Relaxed structures from a DFT study of Zr on Hf's site next to interstitial O in HfO2 (P21/c)

They can include metastable forms, forms that only their symmetry keeps from distorting, and reference structures, such as a clean host or a free molecule. Many lattices were held, and may come from another functional. Learned potentials proposed many of the starting structures, and made any amorphous part.

A supercell with the defect (47 Hf, 97 O and 1 Zr atoms, charge +2), relaxed in r2SCAN:
145
Lattice="-4.2489 10.3633 -5.2169 4.2489 10.3633 5.2169 11.0918 -5.1816 -5.2374" pbc="T T T"
Hf 7.654 5.285 -8.872
O 6.162 6.528 -7.952
O 6.646 3.854 -7.73
O 6.63 9.067 -7.729
O 8.478 11.237 -7.112
O 8.462 0.854 -7.02
O 8.442 5.987 -7.004
O 3.358 6.056 -7.032
Hf 5.057 4.972 -6.733
Hf 5.072 10.134 -6.735
Hf 7.29 2.371 -6.307
Hf 2.182 7.56 -6.317
Hf 7.298 7.565 -6.319
O 9.045 -1.746 -6.057
O 9.028 3.451 -6.076
O 3.899 3.463 -6.022
O -1.194 8.629 -6.039
O 3.9 8.644 -6.028
O 8.999 8.702 -6.017
O 10.809 1.278 -5.352
O 10.838 6.445 -5.371
O 0.654 11.63 -5.354
O 10.963 -3.935 -5.327
O 5.726 1.254 -5.339
O 0.611 6.45 -5.334
O 5.733 6.445 -5.345
O 5.732 11.612 -5.341
O 10.851 11.623 -5.325
O 6.22 3.93 -5.127
O 1.11 9.118 -5.122
O 6.221 9.095 -5.115
O 8.053 12.049 -4.458
O 8.032 1.743 -4.422
O 2.936 6.901 -4.428
O 8.048 6.918 -4.433
O 2.926 12.095 -4.424
Hf 9.752 -2.379 -4.151
Hf 9.737 2.852 -4.161
O -2.178 12.244 -4.25
Hf -0.177 13.123 -4.21
Hf 4.653 2.802 -4.138
Hf -0.455 7.99 -4.139
Hf 4.663 7.974 -4.14
Hf 9.771 7.99 -4.139
Hf 4.662 13.165 -4.136
Hf 9.728 13.155 -4.141
Hf 6.869 0.21 -3.723
Hf 11.817 0.293 -3.74
Hf 1.761 5.407 -3.716
Hf 6.87 5.408 -3.717
Hf 11.99 5.392 -3.716
Hf 1.809 10.54 -3.696
Hf 6.863 10.566 -3.7
Hf 11.986 10.581 -3.698
Hf 6.863 15.759 -3.709
O -1.62 9.573 -3.477
O 8.595 -0.867 -3.447
O 3.47 4.304 -3.416
O 8.592 4.344 -3.442
O 3.498 9.475 -3.406
O 8.59 9.488 -3.419
O 3.482 14.679 -3.427
O 8.587 14.671 -3.418
O -2.132 13.149 -3.051
O 5.306 1.33 -2.733
O 10.365 1.374 -2.737
O 0.185 6.51 -2.722
O 5.3 6.51 -2.731
O 10.427 6.519 -2.741
O 0.246 11.675 -2.747
O 5.296 11.69 -2.725
O 10.412 11.708 -2.729
O 5.296 16.879 -2.731
O 5.794 -1.334 -2.518
O 5.8 3.847 -2.523
O 0.681 3.854 -2.517
O 10.906 3.859 -2.52
O 0.672 9.013 -2.512
O 5.8 9.023 -2.495
O 10.909 9.032 -2.517
O 0.62 14.218 -2.544
O 5.793 14.205 -2.508
O 7.619 0.853 -1.828
O 2.505 6.047 -1.822
O 7.617 6.057 -1.811
O 12.748 6.052 -1.827
O 2.515 11.216 -1.796
O 7.619 11.245 -1.819
O 2.489 16.407 -1.794
O 2.485 0.885 -1.705
Hf 4.231 4.978 -1.552
Hf 4.224 -0.219 -1.54
Hf -0.914 4.974 -1.54
Hf 9.345 4.982 -1.537
Hf -0.882 10.148 -1.529
Hf 4.234 10.139 -1.508
Hf 9.332 10.148 -1.536
Hf 4.23 15.33 -1.53
Zr -0.876 15.389 -1.447
Hf 6.502 2.377 -1.149
Hf 11.541 2.384 -1.107
Hf 1.301 2.451 -1.149
Hf 1.326 7.546 -1.099
Hf 6.447 7.56 -1.092
Hf 11.556 7.554 -1.111
Hf 1.334 12.726 -1.092
Hf 6.435 12.734 -1.09
Hf 1.34 17.933 -1.08
O 3.09 3.443 -0.768
O 8.198 3.445 -0.841
O 13.266 3.456 -0.824
O 3.035 8.629 -0.798
O 8.156 8.655 -0.802
O 3.036 13.824 -0.826
O 4.876 6.435 -0.115
O 9.986 6.443 -0.123
O 4.868 11.618 -0.109
O 0.244 3.94 0.099
O 5.45 3.95 0.08
O 10.485 3.921 0.098
O 0.249 9.107 0.104
O 5.351 9.108 0.126
O 10.485 9.103 0.09
O 0.259 14.288 0.114
O 5.348 14.295 0.098
O 0.221 19.44 0.126
O 2.089 6.801 0.784
O 7.189 6.928 0.811
O 12.313 6.884 0.78
O 2.067 12.08 0.791
O 7.171 12.086 0.824
O 2.057 17.295 0.83
Hf 3.781 7.978 1.082
Hf 8.915 8.002 1.078
Hf 3.782 13.169 1.061
Hf 6.042 5.436 1.521
Hf 5.997 10.578 1.533
O 2.45 4.147 1.723
O 2.608 9.472 1.811
O 7.72 9.511 1.812
O 2.617 14.684 1.793
O 4.422 6.506 2.493
O 4.437 11.714 2.498
O 4.925 9.03 2.732
Hf 3.36 10.144 3.701
